Relaxed structures from a DFT study of gaseous GeCl3Br; name: bromotrichlorogermane

They can include metastable forms and fragments. An ion may have rearranged or come apart. Learned potentials proposed many of the starting structures.

The neutral form of GeCl3Br (1 Br, 3 Cl and 1 Ge atoms, singlet), relaxed in ωB97X-D3(BJ):
5
pbc="F F F"
Ge -0.013 -0.015 0.007
Cl -0.304 -1.516 -1.448
Cl -1.883 0.822 0.515
Cl 0.85 -0.88 1.729
Br 1.349 1.589 -0.804

The cation of GeCl3Br (1 Br, 3 Cl and 1 Ge atoms, charge +1, doublet), relaxed in ωB97X-D3(BJ):
5
pbc="F F F"
Ge -0.148 -0.057 0.237
Cl 0.026 -1.207 -1.561
Cl -1.98 0.833 0.528
Cl 0.811 -0.857 1.873
Br 1.29 1.287 -1.077

The anion of GeCl3Br (1 Br, 3 Cl and 1 Ge atoms, charge -1, doublet), relaxed in ωB97X-D3(BJ):
5
pbc="F F F"
Ge -0.106 0.255 -0.014
Cl -0.313 -1.42 -1.445
Cl -2.296 0.43 0.73
Cl 0.821 -0.768 1.716
Br 1.894 1.502 -0.988
